Relaxed structures from a DFT study of the Σ51 (551)[1-10] symmetric tilt grain boundary in fcc Au

They can include metastable forms and reference structures, such as a clean host or a free molecule. Learned potentials proposed many of the starting structures, and made any amorphous part.

One form of the boundary (Au42), relaxed in r2SCAN:
{"group": "Cmcm", "cell": {"a": 2.916, "b": 20.828, "c": 24.896}, "sites": [["Au", "4a", 0, 0, 0], ["Au", "4c", 0, 0.0391, 0.75], ["Au", "4c", 0, 0.1636, 0.25], ["Au", "8f", 0, 0.0203, 0.6218], ["Au", "8f", 0, 0.172, 0.1359], ["Au", "8f", 0, 0.1924, 0.0231], ["Au", "8f", 0, 0.2134, 0.5878], ["Au", "8f", 0, 0.2318, 0.6961], ["Au", "8f", 0, 0.3802, 0.174], ["Au", "8f", 0, 0.3954, 0.0493], ["Au", "8f", 0, 0.4165, 0.5708], ["Au", "8f", 0, 0.4358, 0.6917]]}

One form of the boundary (Au46), relaxed in r2SCAN:
{"group": "Cmcm", "cell": {"a": 2.916, "b": 20.828, "c": 27.194}, "sites": [["Au", "4a", 0, 0, 0], ["Au", "4c", 0, 0.1621, 0.25], ["Au", "4c", 0, 0.3635, 0.25], ["Au", "8f", 0, 0.0169, 0.6015], ["Au", "8f", 0, 0.0321, 0.7007], ["Au", "8f", 0, 0.1789, 0.1329], ["Au", "8f", 0, 0.1966, 0.0226], ["Au", "8f", 0, 0.2174, 0.5855], ["Au", "8f", 0, 0.2355, 0.6963], ["Au", "8f", 0, 0.3711, 0.1451], ["Au", "8f", 0, 0.3907, 0.04], ["Au", "8f", 0, 0.4082, 0.5679], ["Au", "8f", 0, 0.42, 0.6815]]}

One form of the boundary (Au44), relaxed in r2SCAN:
{"group": "Cmc2_1", "cell": {"a": 2.916, "b": 20.828, "c": 25.954}, "sites": [["Au", "4a", 0, 0.0066, 0.0811], ["Au", "4a", 0, 0.0091, 0.4637], ["Au", "4a", 0, 0.0198, 0.2007], ["Au", "4a", 0, 0.02, 0.343], ["Au", "4a", 0, 0.164, 0.8291], ["Au", "4a", 0, 0.1653, 0.7166], ["Au", "4a", 0, 0.1814, 0.9445], ["Au", "4a", 0, 0.184, 0.6017], ["Au", "4a", 0, 0.2043, 0.0551], ["Au", "4a", 0, 0.208, 0.4917], ["Au", "4a", 0, 0.2273, 0.1636], ["Au", "4a", 0, 0.2294, 0.3828], ["Au", "4a", 0, 0.2365, 0.2732], ["Au", "4a", 0, 0.3676, 0.8251], ["Au", "4a", 0, 0.3684, 0.722], ["Au", "4a", 0, 0.3831, 0.9288], ["Au", "4a", 0, 0.3865, 0.6182], ["Au", "4a", 0, 0.4033, 0.036], ["Au", "4a", 0, 0.4061, 0.5101], ["Au", "4a", 0, 0.4206, 0.1503], ["Au", "4a", 0, 0.4224, 0.3952], ["Au", "4a", 0, 0.4374, 0.272]]}

One form of the boundary (Au86), relaxed in r2SCAN:
86
Lattice="5.8329 0 0 -1.4582 10.4138 0 0 0 25.4453" pbc="T T T"
Au 1.488 0.197 0.379
Au 4.351 0.197 0.376
Au 0.013 6.643 0.854
Au 2.925 6.646 0.854
Au -0.001 2.417 1.242
Au 2.92 2.364 1.638
Au 1.472 8.825 2.157
Au 4.386 8.869 2.161
Au 1.504 4.731 2.419
Au 4.358 4.725 2.419
Au 1.506 0.532 3.476
Au 4.359 0.542 3.484
Au 0.008 6.946 3.765
Au 2.943 6.96 3.767
Au 0.028 2.82 3.887
Au 2.922 2.344 5.206
Au 1.521 4.873 5.206
Au 4.348 4.857 5.206
Au 1.473 9.062 5.206
Au 4.395 9.135 5.206
Au 0.028 2.82 6.524
Au 0.008 6.946 6.647
Au 2.943 6.96 6.644
Au 1.506 0.532 6.936
Au 4.359 0.542 6.927
Au 1.504 4.731 7.992
Au 4.358 4.725 7.992
Au 1.472 8.825 8.254
Au 4.386 8.869 8.251
Au 2.92 2.364 8.773
Au -0.001 2.417 9.169
Au 0.013 6.643 9.557
Au 2.925 6.646 9.557
Au 1.488 0.197 10.032
Au 4.351 0.197 10.036
Au 1.483 4.26 10.756
Au 4.352 4.271 10.764
Au 4.379 8.477 11.205
Au 1.462 8.441 11.302
Au 2.913 1.973 11.831
Au -0.005 1.937 11.928
Au 0.022 6.143 12.37
Au 2.892 6.154 12.378
Au 0.023 10.216 13.098
Au 2.887 10.216 13.102
Au 1.45 3.768 13.576
Au 4.362 3.771 13.577
Au 4.376 7.996 13.965
Au 1.455 8.049 14.36
Au -0.012 1.545 14.883
Au 2.903 1.589 14.88
Au 0.017 5.688 15.141
Au 2.871 5.683 15.142
Au 0.016 9.872 16.207
Au 2.869 9.881 16.198
Au 1.431 3.453 16.49
Au 4.367 3.468 16.487
Au 4.347 7.594 16.609
Au -0.02 1.279 17.928
Au 2.902 1.352 17.928
Au 2.853 5.541 17.928
Au 0.026 5.557 17.928
Au 1.453 8.069 17.928
Au 4.347 7.594 19.247
Au 1.431 3.453 19.366
Au 4.367 3.468 19.369
Au 0.016 9.872 19.649
Au 2.869 9.881 19.658
Au 0.017 5.688 20.715
Au 2.871 5.683 20.715
Au -0.012 1.545 20.973
Au 2.903 1.589 20.976
Au 1.455 8.049 21.496
Au 4.376 7.996 21.892
Au 1.45 3.768 22.28
Au 4.362 3.771 22.279
Au 0.023 10.216 22.758
Au 2.887 10.216 22.754
Au 0.022 6.143 23.486
Au 2.892 6.154 23.479
Au -0.005 1.937 23.928
Au 2.913 1.973 24.025
Au 1.462 8.441 24.554
Au 4.379 8.477 24.651
Au 1.483 4.26 25.1
Au 4.352 4.271 25.093

The cleaved cell (Au44), relaxed in r2SCAN:
44
Lattice="2.9164 0 0 -1.4582 10.4138 0 0 0 38.954" pbc="T T F"
Au -0.728 8.237 6.686
Au 0.73 5.996 7.508
Au 0.73 10.201 8.06
Au 2.188 3.876 8.559
Au -0.728 7.941 9.454
Au 0.73 1.678 9.555
Au 0.73 5.676 10.468
Au 0.73 9.915 10.988
Au 2.188 3.419 11.489
Au -0.728 7.577 12.205
Au 0.73 1.264 12.693
Au 0.73 5.303 13.306
Au 0.73 9.428 13.872
Au 2.188 3.101 14.406
Au -0.728 7.167 15.037
Au 0.73 0.836 15.573
Au 0.73 4.99 16.226
Au 0.73 8.964 16.759
Au 2.188 2.761 17.216
Au -0.728 6.791 18.022
Au 0.73 0.405 18.379
Au 0.73 4.715 19.295
Au 0.73 8.57 19.74
Au 2.188 2.407 19.925
Au 0.73 0.219 21.203
Au -0.728 6.405 21.194
Au 2.188 2.378 22.606
Au 0.73 8.564 22.638
Au 0.73 4.726 23.088
Au 0.73 0.363 24.049
Au -0.728 6.818 24.367
Au 2.188 2.911 25.262
Au 0.73 8.942 25.672
Au 0.73 5.182 26.223
Au 0.73 0.948 26.771
Au -0.728 7.261 27.526
Au 2.188 3.48 28.026
Au 0.73 9.564 28.516
Au 0.73 1.462 29.485
Au 0.73 5.616 29.488
Au -0.728 7.819 30.439
Au 2.188 3.719 30.95
Au 0.73 9.927 31.487
Au 0.73 1.744 32.268

The cleaved cell (Au44), relaxed in r2SCAN:
44
Lattice="2.9164 0 0 -1.4582 10.4138 0 0 0 38.954" pbc="T T F"
Au 0.73 4.064 7.025
Au 2.188 1.76 7.227
Au -0.728 9.933 7.689
Au -0.728 6.232 7.849
Au 0.73 8.12 9.245
Au 2.188 3.743 9.483
Au -0.728 10.273 10.483
Au -0.728 6.176 10.868
Au 2.188 2.009 11.534
Au 0.73 8.337 12.17
Au 0.73 4.268 12.453
Au 0.73 0.175 13.319
Au -0.728 6.436 13.795
Au 2.188 2.441 14.387
Au 0.73 8.692 15.002
Au 0.73 4.628 15.482
Au 0.73 0.551 16.138
Au -0.728 6.843 16.702
Au 2.188 2.794 17.275
Au 0.73 9.095 17.854
Au 0.73 5.014 18.411
Au 0.73 0.923 19.003
Au -0.728 7.242 19.588
Au 2.188 3.163 20.147
Au 0.73 9.481 20.733
Au 0.73 5.397 21.31
Au 0.73 1.305 21.886
Au -0.728 7.629 22.473
Au 2.188 3.552 23.02
Au 0.73 9.87 23.617
Au 0.73 5.77 24.21
Au 0.73 1.721 24.755
Au -0.728 7.977 25.339
Au 2.188 3.955 25.93
Au 0.73 10.27 26.43
Au 0.73 6.106 27.155
Au 0.73 2.197 27.643
Au -0.728 8.362 28.176
Au 2.188 4.359 29.066
Au 2.188 0.217 29.171
Au 0.73 6.551 30.081
Au 0.73 2.48 30.584
Au -0.728 8.664 31.144
Au 2.188 0.497 31.929

The cleaved cell (Au44), relaxed in r2SCAN under constraints:
44
Lattice="2.9164 0 0 -1.4582 10.4138 0 0 0 38.954" pbc="T T F"
Au -0.729 7.932 6.683
Au 0.729 5.679 7.481
Au 0.729 9.895 8.063
Au 2.187 3.567 8.558
Au -0.729 7.633 9.441
Au 0.729 1.365 9.565
Au 0.729 5.363 10.447
Au 0.729 9.584 11.007
Au 2.187 3.126 11.473
Au -0.729 7.222 12.182
Au 0.729 0.951 12.678
Au 0.729 5.069 13.354
Au 0.729 9.04 13.889
Au 2.187 2.842 14.316
Au -0.729 6.86 15.149
Au 0.729 0.472 15.493
Au 0.729 4.794 16.458
Au 0.729 8.649 16.87
Au 2.187 2.467 17.009
Au 0.729 0.281 18.339
Au -0.729 6.511 18.309
Au 2.187 2.449 19.687
Au 0.729 8.622 19.79
Au 0.729 4.791 20.152
Au 0.729 0.429 21.184
Au -0.729 6.824 21.505
Au 2.187 2.773 22.377
Au 0.729 8.986 22.784
Au 0.729 5.018 23.284
Au 0.729 0.874 24.011
Au -0.729 7.163 24.487
Au 2.187 3.222 25.144
Au 0.729 9.395 25.661
Au 0.729 5.452 26.286
Au 0.729 1.329 26.779
Au -0.729 7.603 27.477
Au 2.187 3.71 28.004
Au 0.729 9.871 28.496
Au 0.729 5.902 29.427
Au 0.729 1.735 29.515
Au -0.729 8.106 30.409
Au 2.187 4.035 30.94
Au 0.729 10.225 31.462
Au 0.729 2.055 32.271

The cleaved cell (Au44), relaxed in r2SCAN under constraints:
44
Lattice="2.9164 0 0 -1.4582 10.4138 0 0 0 38.954" pbc="T T F"
Au 2.188 3.795 6.922
Au -0.728 8.028 7.447
Au 0.73 1.6 7.794
Au 0.73 5.791 8.307
Au 0.73 9.919 8.945
Au 2.188 3.586 9.7
Au -0.728 7.673 10.251
Au 0.73 1.297 10.742
Au 0.73 5.459 11.328
Au 0.73 9.5 11.95
Au 2.188 3.217 12.476
Au -0.728 7.222 13.122
Au 0.73 0.951 13.617
Au 0.73 5.069 14.293
Au 0.73 9.04 14.828
Au 2.188 2.842 15.255
Au -0.728 6.86 16.089
Au 0.73 0.472 16.433
Au 0.73 4.794 17.397
Au 0.73 8.649 17.809
Au 2.188 2.467 17.948
Au -0.728 6.511 19.248
Au 0.73 0.281 19.278
Au 2.188 2.449 20.626
Au 0.73 8.622 20.729
Au 0.73 4.791 21.091
Au 0.73 0.429 22.123
Au -0.728 6.824 22.445
Au 2.188 2.773 23.317
Au 0.73 8.986 23.723
Au 0.73 5.018 24.223
Au 0.73 0.874 24.95
Au -0.728 7.163 25.426
Au 2.188 3.222 26.087
Au 0.73 9.442 26.56
Au 0.73 5.375 27.258
Au 0.73 1.445 27.776
Au -0.728 7.607 28.299
Au 2.188 3.646 29.165
Au 0.73 9.895 29.286
Au 0.73 5.829 30.215
Au 0.73 1.795 30.707
Au -0.728 7.964 31.25
Au 0.73 10.22 32.032
